Relaxed structures: R-3m Bi2GeTe4(0001) on F-43m InP(111)B

4 cells of Bi2GeTe4(0001) on 4 of InP(111)B, with [11-20] along [10-1]; the film is strained by −3.9% and −3.9% in the plane and +4.4% along its normal. The learned potential PET-MAD placed the film on the substrate, for up to three pairs of terminations. DFT then relaxed up to 6 Å on each side of the interface, with the rest of the substrate held and the rest of the film rigid, and the same atoms of each slab alone.

The strained slab of R-3m Bi2GeTe4(0001) alone (16 Bi, 8 Ge and 32 Te atoms), relaxed in r2SCAN+rVV10:
56
Lattice="8.3241 0 0 -4.162 7.2089 0 0 0 40.32" pbc="T T F"
Te 0.033 2.377 7.108
Te 4.195 2.377 7.108
Te -2.048 5.982 7.108
Te 2.114 5.982 7.108
Bi -2.065 3.588 8.927
Bi 2.098 3.588 8.927
Bi -4.146 7.192 8.927
Bi 0.017 7.193 8.927
Te 2.114 1.174 11.097
Te 6.276 1.174 11.096
Te 0.033 4.778 11.096
Te 4.195 4.778 11.097
Ge 0.016 2.382 12.805
Ge 4.178 2.382 12.805
Ge -2.065 5.987 12.805
Ge 2.097 5.987 12.805
Te -2.066 3.587 14.513
Te 2.096 3.587 14.513
Te -4.147 7.191 14.513
Te 0.015 7.191 14.513
Bi 2.097 1.182 16.687
Bi 6.259 1.182 16.687
Bi 0.016 4.787 16.687
Bi 4.178 4.787 16.687
Te 0.015 2.385 18.514
Te 4.177 2.385 18.514
Te -2.066 5.99 18.514
Te 2.096 5.99 18.514
Te -2.066 3.586 21.806
Te 2.096 3.586 21.806
Te -4.147 7.19 21.806
Te 0.015 7.19 21.806
Bi 2.096 1.182 23.634
Bi 6.259 1.182 23.634
Bi 0.016 4.787 23.634
Bi 4.178 4.787 23.634
Te 0.015 2.385 25.809
Te 4.177 2.385 25.809
Te -2.066 5.989 25.809
Te 2.096 5.989 25.809
Ge -2.065 3.584 27.515
Ge 2.097 3.584 27.515
Ge -4.146 7.188 27.515
Ge 0.016 7.188 27.515
Te 2.098 1.185 29.213
Te 6.26 1.185 29.213
Te 0.017 4.789 29.213
Te 4.179 4.789 29.213
Bi 0.021 2.385 31.393
Bi 4.183 2.385 31.393
Bi -2.061 5.99 31.393
Bi 2.102 5.99 31.393
Te -2.063 3.589 33.218
Te 2.099 3.589 33.218
Te -4.144 7.193 33.218
Te 0.018 7.193 33.218

The interface (16 Bi, 8 Ge, 28 In, 28 P and 32 Te atoms), relaxed in r2SCAN+rVV10:
112
Lattice="8.3241 0 0 -4.162 7.2089 0 0 0 67.2" pbc="T T F"
P -2.079 6.01 7.599
In -2.077 3.839 9.167
In -3.952 7.098 9.173
In -0.203 7.091 9.174
P 6.247 1.202 9.757
In 2.088 3.614 10.058
P 2.087 1.191 10.348
P -0.014 4.817 10.347
P 4.189 4.822 10.348
In 6.242 1.203 12.537
In 2.081 1.203 12.873
In 0.002 4.806 12.873
In 4.161 4.806 12.874
P 0 2.403 13.633
P 4.162 2.403 13.633
P -2.081 6.007 13.633
P 2.081 6.007 13.633
In 0 2.403 16.182
In 4.162 2.403 16.182
In -2.081 6.007 16.182
In 2.081 6.007 16.182
P 0 0 17.032
P 4.162 0 17.032
P -2.081 3.604 17.032
P 2.081 3.604 17.032
In 0 0 19.58
In 4.162 0 19.58
In -2.081 3.604 19.58
In 2.081 3.604 19.58
P 2.081 1.202 20.43
P 6.243 1.202 20.43
P 0 4.806 20.43
P 4.162 4.806 20.43
In 2.081 1.202 22.979
In 6.243 1.202 22.979
In 0 4.806 22.979
In 4.162 4.806 22.979
P 0 2.403 23.828
P 4.162 2.403 23.828
P -2.081 6.007 23.828
P 2.081 6.007 23.828
In -0.004 2.39 26.378
In 4.156 2.412 26.384
In -2.098 6.023 26.378
In 2.095 6.025 26.378
P 0.001 0.005 27.209
P -2.06 3.624 27.233
P 2.052 3.626 27.237
P -0.001 7.19 27.234
In 5.882 3.408 29.749
In 0.005 0.008 29.763
In 4.16 0.424 29.75
In 2.45 3.401 29.752
P 2.025 1.176 30.841
P 6.304 1.177 30.825
P 4.165 4.883 30.839
Te 4.173 2.43 33.521
Te 0.016 2.463 33.485
Te -2.046 6.021 33.477
Te 2.068 6.016 33.489
Bi 0 0.036 35.287
Bi 4.16 0.032 35.316
Bi -2.079 3.642 35.314
Bi 2.081 3.639 35.328
Te 2.076 1.223 37.509
Te 6.259 1.226 37.501
Te 0.005 4.836 37.536
Te 4.17 4.851 37.507
Ge -0.005 2.438 39.203
Ge 4.157 2.438 39.203
Ge -2.086 6.043 39.203
Ge 2.076 6.043 39.203
Te -0.006 0.038 40.91
Te 4.156 0.038 40.91
Te -2.087 3.642 40.91
Te 2.075 3.642 40.91
Bi 2.076 1.238 43.085
Bi 6.238 1.238 43.085
Bi -0.005 4.843 43.085
Bi 4.157 4.843 43.085
Te -0.006 2.441 44.912
Te 4.156 2.441 44.912
Te -2.087 6.046 44.912
Te 2.075 6.046 44.912
Te -0.006 0.037 48.204
Te 4.156 0.037 48.204
Te -2.087 3.642 48.204
Te 2.075 3.642 48.204
Bi 2.075 1.238 50.032
Bi 6.237 1.238 50.032
Bi -0.005 4.843 50.032
Bi 4.157 4.843 50.032
Te -0.006 2.441 52.207
Te 4.156 2.441 52.207
Te -2.087 6.045 52.207
Te 2.075 6.045 52.207
Ge -0.005 0.035 53.913
Ge 4.157 0.035 53.913
Ge -2.086 3.639 53.913
Ge 2.076 3.639 53.913
Te 2.077 1.241 55.61
Te 6.239 1.241 55.61
Te -0.004 4.845 55.61
Te 4.158 4.845 55.61
Bi -0.001 2.442 57.791
Bi 4.162 2.442 57.791
Bi -2.082 6.046 57.791
Bi 2.081 6.046 57.791
Te -0.003 0.04 59.616
Te 4.159 0.04 59.616
Te -2.084 3.645 59.616
Te 2.078 3.645 59.616
